Relaxed structures from a DFT study of a Si dangling bond (backed by three Si, a centre of the Pb family) near the interface of HfO2/SiO2 on Si(110)

They can include metastable forms and reference structures, such as a clean host or a free molecule. Learned potentials proposed many of the starting structures, and made any amorphous part.

A periodic cell (H3Hf34O130Si122, charge +1), relaxed in HSE06:
289
Lattice="10.8885 0 0 0 11.549 0 -0.6497 0.8591 35.8661" pbc="T T T"
Si 2.472 5.943 0.183
Si 2.552 9.886 0.237
Si 7.983 6.016 0.31
Si 1.164 7.947 0.333
Si 6.69 7.999 0.269
Si 7.885 10.057 0.343
Si 2.584 2.109 0.432
Si 6.742 3.975 0.371
Si 6.479 0.401 0.529
Si 8.089 2.064 0.514
Si 1.199 0.22 0.558
Si 1.393 4.037 0.901
Si 3.95 5.999 2.137
Si 5.311 7.956 2.204
Si 3.865 9.826 2.233
Si 5.346 4.088 2.291
Si 9.31 6.035 2.29
Si 10.72 7.945 2.303
Si 9.314 9.877 2.269
Si 5.155 0.231 2.4
Si 9.42 2.092 2.414
Si 3.899 2.224 2.404
Si 10.765 0.184 2.469
Si 10.629 4.083 2.477
Si 2.58 6.017 4.137
Si 6.619 0.219 4.244
Si 6.65 4.093 4.243
Si 7.994 6.02 4.231
Si 1.175 7.919 4.228
Si 6.611 7.924 4.181
Si 2.56 9.815 4.214
Si 7.984 9.837 4.215
Si 1.233 0.199 4.326
Si 7.977 2.144 4.265
Si 2.518 2.173 4.291
Si 1.205 4.114 4.335
Si 5.275 4.085 6.147
Si 3.906 6.001 6.113
Si 5.27 7.915 6.11
Si 3.927 9.836 6.138
Si 5.269 0.222 6.156
Si 10.706 0.214 6.177
Si 9.352 2.148 6.187
Si 3.925 2.159 6.17
Si 10.697 4.092 6.235
Si 9.342 6.015 6.157
Si 10.724 7.918 6.163
Si 9.342 9.837 6.153
Si 1.217 0.213 8.039
Si 6.596 7.911 8.042
Si 6.62 0.225 8.073
Si 2.561 2.151 8.083
Si 7.986 2.151 8.113
Si 1.201 4.07 8.146
Si 6.625 4.072 8.072
Si 2.565 5.986 8.078
Si 7.971 6.005 8.057
Si 1.217 7.925 8.07
Si 2.573 9.843 8.073
Si 7.96 9.83 8.071
Si 9.405 6.015 9.911
Si 10.684 11.747 9.872
Si 9.393 2.14 10.018
Si 3.88 2.157 10.03
Si 5.294 4.046 10.011
Si 3.903 5.95 10.04
Si -0.151 7.938 9.973
Si 5.231 7.905 9.959
Si 3.897 9.846 10.038
Si 9.34 9.835 9.978
Si 5.253 11.772 9.982
Si -0.175 4.09 10.073
Si 6.846 4.036 11.801
Si 8.076 6.012 11.798
Si 6.693 7.892 11.777
Si 1.11 11.751 11.755
Si 2.353 2.187 11.852
Si 1.232 7.884 11.876
Si 8.02 9.838 11.937
Si 6.656 11.784 11.853
Si 8.094 2.071 11.98
Si 2.53 5.955 11.991
Si 2.505 9.861 11.97
Si 1.014 4.087 12.129
Si 5.361 4.116 13.523
Si 5.139 0.449 13.603
Si 3.826 2.359 13.594
Si 5.372 8.02 13.674
Si 4.088 9.935 13.74
Si -0.146 11.726 13.701
Si 4.062 6.02 13.799
Si 9.266 6.007 13.801
Si -0.092 7.791 13.781
Si 9.48 9.7 13.836
Si 9.207 1.908 14.112
Si 10.424 4.003 14.149
O 1.219 11.877 14.661
H 5.864 0.701 14.848
H 8.272 6.223 14.888
O 6.347 8.348 14.947
O 3.283 2.802 15.115
O 5.623 3.971 15.185
O 0.821 7.797 15.175
O 3.504 5.489 15.284
O 8.738 9.342 15.265
O 8.232 1.485 15.392
O 3.844 9.707 15.359
O 0.233 4.235 15.646
Si 4.102 4.046 15.841
Si 7.263 9.24 15.929
O 6.841 10.801 16.097
Si 1.243 11.535 16.23
O 0.424 10.148 16.346
Si 7.613 0.59 16.625
Si 0.91 8.621 16.555
Si 3.43 9.906 16.888
O 2.687 11.347 16.913
O 0.497 1.139 17.012
Si -0.14 4.5 17.188
O 2.403 8.676 17.171
O 9.391 5.378 17.346
O 7.178 8.5 17.342
O 4.044 3.927 17.425
O 6.533 1.422 17.521
O 8.787 11.653 17.628
O -0.067 8.036 17.668
O 10.418 3.162 18.021
O 1.048 5.257 17.983
O 4.509 9.916 18.089
Si 0.477 1.927 18.396
O 7.048 5.891 18.632
Si 8.636 5.754 18.702
O 1.933 2.31 19.002
Si 6.518 1.807 19.104
O 8.98 7.329 19.151
Hf 6.853 7.939 19.174
Si 10.476 8.006 19.224
O 7.306 3.172 19.335
Hf 3.649 3.717 19.344
Hf 9.121 11.138 19.487
O -0.108 1.015 19.635
Si 1.243 5.547 19.587
Si 4.224 9.485 19.649
O 5.011 2.059 19.745
O 4.775 7.912 19.661
O 2.828 5.571 19.819
O 7.719 9.627 19.87
O 7.268 0.618 19.96
O 0.588 6.991 19.969
O 10.375 9.444 19.957
O 8.989 4.988 20.082
O 2.736 9.803 20.131
O 0.568 4.378 20.466
O 5.015 4.783 20.5
Hf 6.992 4.553 20.721
O 5.24 10.132 20.72
O 6.698 6.724 21.004
Hf 1.614 1.455 21.065
O 3 2.944 21.124
Hf 4.489 6.644 21.412
O 9.036 11.29 21.525
Hf 6.918 10.763 21.59
O 3.176 12.028 21.795
Hf 10.094 4.658 21.919
Hf 4.593 2.099 21.971
O 3.094 7.967 22.023
O 0.723 11.197 21.983
O 6.391 3.06 22.057
O 9.546 7.453 22.092
Hf 2.488 9.994 22.141
Hf 9.995 9.434 22.224
O 8.077 5.03 22.514
O 7.79 9.21 22.584
O 5.663 12.005 22.624
O 9.446 2.877 22.696
O 1.013 2.153 22.817
O 3.398 5.577 22.785
Hf 7.736 7.126 22.8
O 0.949 8.781 22.938
O 0.515 5.551 22.983
O 5.607 7.391 23.099
Hf 10.139 0.876 23.235
Hf 1.782 6.975 23.444
O 3.758 2.888 23.712
Hf 7.577 2.896 23.746
O 3.788 10.012 23.76
O 8.236 0.972 23.889
O 9.791 10.487 23.887
O 5.978 4.679 24.447
Hf 4.012 4.835 24.519
Hf 4.879 8.481 24.616
O 6.284 10.114 24.632
Hf 4.972 11.667 24.569
Hf 1.913 2.29 24.726
O 8.332 6.724 24.746
O 6.054 1.863 24.806
O 3.332 7.101 24.831
O 0.201 1.142 25.007
O 3.135 0.77 25.251
O 2.095 4.27 25.266
O 0.692 6.798 25.357
Hf 8.281 10.528 25.406
O 7.952 3.512 25.643
Hf 7.148 5.439 25.999
O 5.864 7.077 26
O 9.704 9.202 25.999
Hf 9.8 7.326 26.104
O 8.899 12.009 26.477
O 4.507 9.216 26.596
O 5.25 11.792 26.633
Hf 6.452 2.337 26.742
O 3.899 5.408 26.653
Hf 1.76 5.675 26.795
O 1.608 2.04 26.877
Hf -0.094 12.055 27.046
O 7.368 9.841 27.079
O 4.417 2.549 27.212
O 8.59 6.126 27.314
Hf 3.254 0.789 27.398
O 6.237 4.267 27.402
O 1.735 10.822 27.38
Hf 4.463 7.33 27.462
O 0.152 4.661 27.562
O 2.451 7.536 27.613
Hf 5.717 10.199 27.905
O -0.12 7.403 27.973
Hf 1.119 9.025 28.273
Hf 4.404 4.184 28.41
O 6.841 1.609 28.511
O -0.409 1.743 28.483
O 2.464 4.555 28.469
O -0.492 10.436 28.5
Hf 1.049 3.039 28.679
Hf 9.775 5.658 28.95
O 4.919 6.058 29.034
O 5.336 8.505 28.95
O 4.288 11.425 29.01
O 2.639 1.828 29.259
O 8.265 4.608 29.718
O 8.064 11.285 29.693
Si 9.528 10.635 29.86
Si 7.322 1.146 29.966
O 0.21 4.327 30.133
O 1.715 8.935 30.095
O 4.687 3.289 30.317
O 9.238 9.183 30.411
Hf 4.11 1.135 30.567
O 8.341 2.186 30.639
O 9.73 6.727 30.618
Hf 5.36 7.226 30.633
O 6.033 0.905 30.903
O -0.446 11.481 30.888
Si 8.18 3.738 31.062
O 7.222 7.567 31.071
Si 8.794 7.877 31.211
O 3.948 8.331 31.404
Si 2.362 8.477 31.515
O 0.435 2.311 31.668
Si 0.058 3.891 31.696
Si 5.204 4.05 31.699
O 4.84 5.592 31.705
O 6.799 3.903 31.876
O 1.691 7.077 31.993
Si -0.216 0.896 32.138
O 9.398 4.083 32.105
O 3.289 11.805 32.129
O 1.105 4.643 32.68
O 2.004 9.532 32.675
O 4.439 3.129 32.824
O 9.066 8.218 32.772
O 9.282 1.11 32.936
Si 2.284 11.048 33.132
O 0.857 11.795 33.145
Si 1.273 6.161 33.233
O -0.173 6.485 33.879
Si 9.587 7.603 34.133
Si 4.362 3.087 34.437
Si 8.937 1.168 34.495
O 2.299 6.387 34.507
O 2.758 10.958 34.703
O 8.13 2.515 34.923
O 2.812 3.098 34.924
O 8.393 6.868 34.929
O 8.148 11.355 34.903
O 5.021 1.719 35.014
O 5.101 4.434 34.974
O -0.633 8.791 35.017
H 5.131 8.824 34.952
O -0.548 1.271 35.255

A periodic cell (H3Hf34O130Si122, net moment 1 μB), relaxed in HSE06:
289
Lattice="10.8885 0 0 0 11.549 0 -0.6497 0.8591 35.8661" pbc="T T T"
Si 2.427 5.883 0.194
Si 8.002 6.005 0.302
Si 1.178 7.917 0.335
Si 6.704 7.984 0.277
Si 2.547 9.871 0.257
Si 7.896 10.045 0.344
Si 6.756 3.964 0.365
Si 6.495 0.388 0.532
Si 2.579 2.14 0.458
Si 8.104 2.053 0.521
Si 1.228 0.231 0.565
Si 1.185 3.985 0.627
Si 3.941 5.979 2.097
Si 5.313 7.923 2.204
Si 3.888 9.808 2.232
Si 5.346 4.071 2.281
Si 9.328 5.995 2.284
Si 10.718 7.928 2.292
Si 9.326 9.864 2.272
Si 5.179 0.215 2.409
Si 9.434 2.103 2.421
Si 3.922 2.185 2.376
Si 10.677 4.069 2.442
Si 10.766 0.178 2.457
Si 2.585 5.994 4.111
Si 6.641 0.194 4.246
Si 6.657 4.078 4.23
Si 8.004 6.003 4.218
Si 1.186 7.9 4.213
Si 6.622 7.905 4.175
Si 2.565 9.802 4.202
Si 7.997 9.819 4.216
Si 1.244 0.193 4.31
Si 7.984 2.128 4.261
Si 2.532 2.168 4.263
Si 1.197 4.099 4.306
Si 5.274 0.208 6.146
Si 5.28 4.07 6.134
Si 3.908 5.986 6.091
Si 9.357 5.994 6.144
Si 5.275 7.898 6.101
Si 3.933 9.821 6.128
Si 9.359 9.819 6.147
Si 10.719 0.201 6.163
Si 3.928 2.145 6.15
Si 9.365 2.138 6.18
Si 10.72 4.075 6.225
Si 10.737 7.9 6.152
Si 1.225 0.202 8.029
Si 7.983 5.991 8.043
Si 6.605 7.896 8.031
Si 6.627 0.212 8.063
Si 2.571 2.139 8.07
Si 7.995 2.138 8.104
Si 1.208 4.057 8.141
Si 6.632 4.059 8.059
Si 2.576 5.971 8.064
Si 1.227 7.909 8.06
Si 2.58 9.829 8.063
Si 7.97 9.816 8.06
Si 9.411 6.002 9.902
Si 10.694 11.736 9.864
Si 3.889 2.144 10.019
Si 9.401 2.129 10.01
Si 5.303 4.034 10.001
Si 3.911 5.937 10.028
Si -0.142 7.924 9.964
Si 5.241 7.892 9.951
Si 3.905 9.833 10.028
Si 9.348 9.823 9.968
Si 5.262 11.759 9.973
Si -0.166 4.078 10.068
Si 1.117 11.74 11.748
Si 2.364 2.176 11.846
Si 6.852 4.026 11.796
Si 8.083 6.001 11.79
Si 6.699 7.882 11.774
Si 6.664 11.773 11.845
Si 1.239 7.872 11.87
Si 8.028 9.828 11.927
Si 8.102 2.06 11.973
Si 2.54 5.944 11.982
Si 2.512 9.85 11.961
Si 1.024 4.075 12.123
Si 5.37 4.105 13.52
Si 5.148 0.437 13.596
Si 3.835 2.348 13.591
Si 5.378 8.01 13.67
Si 4.091 9.925 13.731
Si -0.141 11.715 13.693
Si 4.068 6.008 13.791
Si 9.274 5.996 13.792
Si -0.086 7.783 13.774
Si 9.482 9.69 13.826
Si 9.213 1.9 14.103
Si 10.434 3.992 14.139
O 1.22 11.864 14.665
H 5.87 0.684 14.845
H 8.286 6.21 14.885
O 6.343 8.341 14.956
O 3.293 2.789 15.117
O 5.632 3.963 15.187
O 0.82 7.795 15.178
O 3.509 5.48 15.282
O 8.74 9.337 15.262
O 8.242 1.479 15.394
O 3.843 9.707 15.356
O 0.234 4.227 15.647
Si 4.109 4.038 15.835
Si 7.267 9.235 15.926
O 6.846 10.795 16.107
Si 1.243 11.529 16.232
O 0.421 10.145 16.364
Si 7.619 0.587 16.622
Si 0.912 8.616 16.555
Si 3.432 9.902 16.883
O 2.686 11.341 16.919
O 0.501 1.137 17.014
Si -0.142 4.495 17.185
O 2.406 8.671 17.171
O 9.391 5.374 17.348
O 7.186 8.497 17.344
O 4.048 3.923 17.423
O 6.54 1.42 17.523
O 8.789 11.653 17.633
O -0.059 8.027 17.674
O 10.417 3.159 18.024
O 1.044 5.251 17.986
O 4.511 9.912 18.087
Si 0.478 1.925 18.396
O 7.05 5.889 18.637
Si 8.637 5.753 18.703
O 1.934 2.312 19.003
Si 6.522 1.806 19.104
O 8.981 7.328 19.153
Hf 6.856 7.94 19.173
Si 10.479 8.002 19.227
O 7.308 3.172 19.339
Hf 3.653 3.716 19.338
Hf 9.124 11.136 19.487
O -0.105 1.015 19.638
Si 1.241 5.54 19.589
Si 4.227 9.486 19.647
O 5.015 2.059 19.745
O 4.777 7.912 19.664
O 2.826 5.566 19.819
O 7.722 9.627 19.874
O 7.271 0.619 19.964
O 0.585 6.982 19.977
O 10.378 9.44 19.961
O 8.991 4.989 20.085
O 2.74 9.804 20.132
O 0.568 4.372 20.47
O 5.016 4.786 20.498
Hf 6.992 4.555 20.721
O 5.243 10.135 20.717
O 6.699 6.725 21.008
Hf 1.614 1.46 21.066
O 3.003 2.946 21.123
Hf 4.491 6.646 21.416
O 9.038 11.29 21.526
Hf 6.918 10.766 21.592
O 3.176 12.03 21.795
Hf 10.094 4.662 21.921
Hf 4.593 2.102 21.974
O 3.094 7.969 22.023
O 0.724 11.199 21.985
O 6.39 3.064 22.06
O 9.546 7.454 22.099
Hf 2.489 9.997 22.141
Hf 9.995 9.437 22.229
O 8.075 5.032 22.516
O 7.792 9.213 22.589
O 5.66 12.006 22.625
O 9.448 2.884 22.7
O 1.015 2.156 22.818
O 3.4 5.58 22.789
Hf 7.735 7.127 22.806
O 0.95 8.783 22.94
O 0.518 5.553 22.983
O 5.607 7.396 23.101
Hf 10.14 0.88 23.236
Hf 1.783 6.978 23.447
O 3.758 2.892 23.715
Hf 7.576 2.902 23.75
O 3.786 10.016 23.761
O 8.234 0.978 23.881
O 9.794 10.494 23.89
O 5.976 4.681 24.452
Hf 4.012 4.839 24.527
Hf 4.88 8.486 24.622
O 6.282 10.119 24.632
Hf 4.968 11.672 24.574
Hf 1.912 2.295 24.733
O 8.331 6.714 24.748
O 6.053 1.865 24.804
O 3.334 7.108 24.83
O 0.2 1.151 25.007
O 3.132 0.775 25.254
O 2.092 4.274 25.267
O 0.693 6.798 25.358
Hf 8.277 10.529 25.409
O 7.948 3.515 25.647
Hf 7.145 5.441 26.011
O 5.863 7.082 26
O 9.685 9.189 25.988
Hf 9.8 7.316 26.111
O 8.904 12.012 26.47
O 4.505 9.223 26.596
O 5.247 11.799 26.635
Hf 6.443 2.341 26.746
O 3.896 5.411 26.654
Hf 1.757 5.674 26.804
O 1.605 2.048 26.883
Hf -0.092 12.068 27.049
O 7.361 9.856 27.081
O 4.412 2.558 27.211
O 8.587 6.126 27.321
Hf 3.252 0.797 27.41
O 6.233 4.27 27.409
O 1.736 10.831 27.378
Hf 4.459 7.334 27.464
O 0.15 4.67 27.57
O 2.447 7.539 27.609
Hf 5.711 10.205 27.916
O -0.123 7.411 27.975
Hf 1.118 9.034 28.275
Hf 4.403 4.186 28.427
O 6.839 1.614 28.509
O -0.418 1.758 28.479
O 2.463 4.554 28.473
O -0.493 10.45 28.489
Hf 1.042 3.046 28.7
O 5.338 8.504 28.942
Hf 9.771 5.668 28.975
O 4.909 6.062 29.033
O 4.287 11.433 29.014
O 2.635 1.831 29.264
O 8.26 4.615 29.727
O 8.058 11.289 29.683
Si 9.526 10.645 29.853
Si 7.319 1.151 29.966
O 0.2 4.341 30.135
O 1.731 8.947 30.083
O 4.684 3.292 30.323
O 9.244 9.183 30.38
Hf 4.106 1.138 30.588
O 8.338 2.191 30.634
O 9.723 6.741 30.632
Hf 5.359 7.225 30.641
O 6.031 0.904 30.899
O -0.452 11.494 30.875
O 7.221 7.579 31.047
Si 8.177 3.741 31.072
Si 8.788 7.902 31.217
O 3.968 8.366 31.389
Si 2.378 8.48 31.508
O 0.43 2.318 31.646
Si 0.058 3.9 31.707
Si 5.199 4.046 31.718
O 4.843 5.592 31.706
O 6.795 3.901 31.88
O 1.744 7.057 31.946
Si -0.215 0.903 32.136
O 9.395 4.085 32.107
O 3.299 11.785 32.13
O 1.112 4.655 32.668
O 1.997 9.526 32.663
O 4.435 3.114 32.827
O 9.021 8.286 32.769
O 9.288 1.11 32.936
Si 2.286 11.036 33.142
O 0.869 11.798 33.119
Si 1.281 6.184 33.212
O -0.19 6.552 33.748
Si 9.582 7.644 34.113
Si 8.959 1.152 34.508
Si 4.357 3.072 34.453
O 2.285 6.424 34.485
O 2.748 10.941 34.706
O 8.149 2.497 34.93
O 2.812 3.082 34.927
O 8.399 6.885 34.904
O 8.165 11.338 34.901
O 5.032 1.705 35.014
O 5.114 4.419 34.963
O -0.624 8.807 35.009
H 5.147 8.816 34.957
O -0.517 1.241 35.243

A periodic cell (H3Hf34O130Si122, charge -1), relaxed in HSE06:
289
Lattice="10.8885 0 0 0 11.549 0 -0.6497 0.8591 35.8661" pbc="T T T"
Si 2.326 5.76 0.224
Si 0.899 3.915 0.301
Si 8.038 6 0.301
Si 1.194 7.877 0.35
Si 6.717 7.969 0.296
Si 2.538 9.859 0.282
Si 6.777 3.965 0.369
Si 7.893 10.04 0.353
Si 6.506 0.396 0.544
Si 8.129 2.056 0.535
Si 2.515 2.239 0.472
Si 1.253 0.25 0.58
Si 3.913 5.954 2.072
Si 5.302 7.894 2.204
Si 3.905 9.799 2.236
Si 5.348 4.065 2.281
Si 9.374 5.951 2.28
Si 10.716 7.919 2.291
Si 9.334 9.862 2.276
Si 5.176 0.221 2.412
Si 9.464 2.131 2.434
Si 3.911 2.185 2.354
Si 10.777 4.051 2.371
Si 10.766 0.182 2.456
Si 2.593 5.978 4.108
Si 6.647 0.19 4.242
Si 6.666 4.07 4.226
Si 8.022 5.989 4.2
Si 1.195 7.889 4.207
Si 6.631 7.888 4.166
Si 2.569 9.797 4.199
Si 7.995 9.81 4.213
Si 1.254 0.193 4.305
Si 7.995 2.122 4.258
Si 2.547 2.169 4.263
Si 1.199 4.089 4.293
Si 5.283 0.202 6.144
Si 3.937 2.138 6.149
Si 5.288 4.065 6.13
Si 3.914 5.98 6.088
Si 9.366 5.984 6.134
Si 5.286 7.889 6.096
Si 10.744 7.893 6.146
Si 3.942 9.813 6.123
Si 9.367 9.812 6.14
Si 10.727 0.196 6.157
Si 9.373 2.133 6.179
Si 10.731 4.068 6.216
Si 1.232 0.196 8.025
Si 7.993 5.985 8.037
Si 6.613 7.891 8.029
Si 6.635 0.206 8.06
Si 2.577 2.135 8.068
Si 8.003 2.133 8.102
Si 1.211 4.053 8.138
Si 6.639 4.054 8.056
Si 2.582 5.965 8.061
Si 1.232 7.903 8.057
Si 2.588 9.823 8.06
Si 7.979 9.811 8.057
Si 9.417 5.998 9.9
Si 10.702 11.732 9.863
Si 3.894 2.14 10.018
Si 9.408 2.126 10.01
Si 5.309 4.03 9.999
Si 3.916 5.934 10.027
Si -0.135 7.919 9.963
Si 5.248 7.888 9.95
Si 3.911 9.828 10.026
Si 9.356 9.819 9.967
Si 5.269 11.755 9.971
Si -0.158 4.074 10.068
Si 2.372 2.173 11.85
Si 6.855 4.023 11.798
Si 8.088 5.998 11.789
Si 6.703 7.879 11.778
Si 1.122 11.738 11.75
Si 6.668 11.77 11.844
Si 1.243 7.87 11.873
Si 8.032 9.825 11.925
Si 8.107 2.057 11.972
Si 2.546 5.942 11.983
Si 2.518 9.847 11.961
Si 1.03 4.072 12.124
Si 5.377 4.102 13.525
Si 5.155 0.434 13.596
Si 3.84 2.346 13.596
Si 5.381 8.008 13.675
Si 4.093 9.923 13.732
Si -0.139 11.71 13.694
Si 4.071 6.005 13.793
Si 9.279 5.994 13.791
Si -0.083 7.784 13.774
Si 9.48 9.688 13.825
Si 9.216 1.897 14.102
Si 10.44 3.99 14.138
O 1.218 11.854 14.676
H 5.872 0.676 14.85
H 8.295 6.205 14.889
O 6.338 8.341 14.972
O 3.299 2.783 15.128
O 5.637 3.963 15.197
O 0.815 7.803 15.188
O 3.512 5.479 15.289
O 8.738 9.341 15.268
O 8.247 1.479 15.403
O 3.843 9.716 15.363
O 0.228 4.225 15.657
Si 4.113 4.037 15.837
Si 7.267 9.236 15.931
O 6.847 10.796 16.125
Si 1.239 11.53 16.243
O 0.415 10.149 16.394
Si 7.619 0.592 16.627
Si 0.909 8.62 16.565
Si 3.431 9.906 16.887
O 2.681 11.343 16.934
O 0.501 1.144 17.022
Si -0.152 4.495 17.189
O 2.406 8.674 17.179
O 4.049 3.926 17.43
O 9.381 5.376 17.358
O 7.188 8.502 17.355
O 6.542 1.426 17.532
O 8.787 11.66 17.647
O -0.053 8.023 17.689
O 10.408 3.162 18.035
O 1.031 5.252 17.997
O 4.509 9.915 18.095
Si 0.474 1.931 18.403
Si 8.632 5.76 18.712
O 7.044 5.896 18.651
O 1.929 2.322 19.011
Si 6.52 1.813 19.112
O 8.977 7.334 19.162
Hf 6.852 7.949 19.18
Si 10.477 8.004 19.239
Hf 3.652 3.721 19.341
O 7.305 3.179 19.351
Hf 9.122 11.139 19.496
O -0.106 1.02 19.646
Si 1.232 5.537 19.598
O 4.773 7.919 19.675
Si 4.224 9.494 19.654
O 5.013 2.066 19.754
O 2.816 5.566 19.823
O 7.72 9.633 19.887
O 7.269 0.626 19.975
O 0.575 6.979 19.993
O 10.376 9.442 19.972
O 8.986 4.997 20.095
O 2.738 9.813 20.141
O 0.56 4.369 20.482
O 5.01 4.799 20.505
Hf 6.985 4.566 20.73
O 5.241 10.144 20.724
O 6.696 6.735 21.02
Hf 1.609 1.473 21.075
O 3 2.955 21.13
Hf 4.489 6.657 21.431
O 9.035 11.297 21.535
Hf 6.914 10.777 21.605
O 3.169 12.04 21.802
Hf 10.087 4.673 21.932
Hf 4.586 2.113 21.988
O 3.087 7.979 22.03
O 0.719 11.209 21.993
O 6.382 3.075 22.069
O 9.539 7.463 22.113
Hf 9.989 9.447 22.242
Hf 2.483 10.007 22.15
O 8.066 5.041 22.524
O 7.788 9.224 22.604
O 5.651 12.014 22.633
O 9.442 2.898 22.713
O 1.009 2.167 22.826
O 3.395 5.59 22.8
Hf 7.729 7.135 22.821
O 0.945 8.793 22.95
O 0.515 5.562 22.989
O 5.602 7.409 23.111
Hf 10.134 0.892 23.246
Hf 1.777 6.987 23.459
O 3.75 2.903 23.725
Hf 7.567 2.914 23.762
O 3.777 10.026 23.769
O 8.224 0.99 23.879
O 9.793 10.508 23.9
O 5.966 4.688 24.464
Hf 4.003 4.852 24.544
Hf 4.873 8.498 24.636
O 6.272 10.131 24.638
Hf 4.957 11.684 24.588
Hf 1.905 2.306 24.749
O 6.045 1.873 24.81
O 8.324 6.709 24.757
O 3.33 7.12 24.835
O 0.193 1.166 25.014
O 3.122 0.786 25.264
O 2.082 4.286 25.276
O 0.688 6.804 25.364
Hf 8.266 10.535 25.419
O 7.936 3.524 25.658
Hf 7.136 5.449 26.029
O 5.855 7.092 26.008
O 9.655 9.18 25.981
Hf 9.793 7.312 26.125
O 8.904 12.019 26.468
O 4.496 9.236 26.603
O 5.236 11.814 26.645
O 3.885 5.421 26.664
Hf 6.423 2.352 26.757
Hf 1.745 5.681 26.822
O 1.595 2.061 26.897
O 7.348 9.879 27.091
Hf -0.096 12.084 27.059
O 4.397 2.575 27.219
O 8.575 6.133 27.334
Hf 3.241 0.812 27.43
O 6.22 4.28 27.424
O 1.732 10.844 27.387
Hf 4.448 7.344 27.475
O 0.14 4.685 27.585
O 2.437 7.549 27.614
Hf 5.699 10.217 27.934
O -0.132 7.424 27.983
Hf 1.11 9.045 28.291
O 6.828 1.629 28.514
O -0.434 1.776 28.482
Hf 4.393 4.194 28.453
O 2.453 4.558 28.485
O -0.5 10.469 28.483
Hf 1.026 3.058 28.73
O 5.336 8.51 28.942
Hf 9.756 5.684 29.007
O 4.89 6.074 29.042
O 4.279 11.448 29.025
O 2.623 1.839 29.278
O 8.24 4.633 29.744
O 8.047 11.304 29.679
Si 9.516 10.661 29.85
Si 7.309 1.164 29.973
O 0.176 4.359 30.143
O 1.737 8.95 30.087
O 4.669 3.304 30.342
O 9.232 9.191 30.347
Hf 4.096 1.149 30.616
O 8.326 2.206 30.635
O 9.706 6.768 30.648
Hf 5.352 7.233 30.658
O 6.022 0.912 30.903
O -0.464 11.507 30.87
O 7.211 7.596 31.038
Si 8.162 3.752 31.089
Si 8.773 7.937 31.23
O 3.989 8.417 31.381
Si 2.395 8.484 31.515
O 0.412 2.33 31.625
Si 0.044 3.914 31.723
Si 5.182 4.052 31.748
O 4.839 5.602 31.716
O 6.779 3.903 31.893
O 1.821 7.034 31.926
Si -0.221 0.912 32.138
O 9.38 4.095 32.116
O 3.306 11.77 32.14
O 1.11 4.669 32.654
O 1.986 9.524 32.662
O 4.417 3.116 32.844
O 8.975 8.373 32.768
O 9.289 1.11 32.944
O 0.879 11.809 33.096
Si 1.28 6.202 33.204
Si 2.284 11.029 33.159
O -0.21 6.648 33.584
Si 9.578 7.693 34.09
Si 8.969 1.13 34.527
Si 4.344 3.083 34.486
O 2.246 6.434 34.493
O 2.735 10.931 34.715
O 8.162 2.474 34.943
O 8.399 6.92 34.869
O 8.155 11.32 34.896
O 5.032 1.714 35.028
O 2.808 3.112 34.955
O 5.136 4.424 34.959
O -0.605 8.817 35.009
H 5.171 8.796 34.967
O -0.503 1.175 35.248
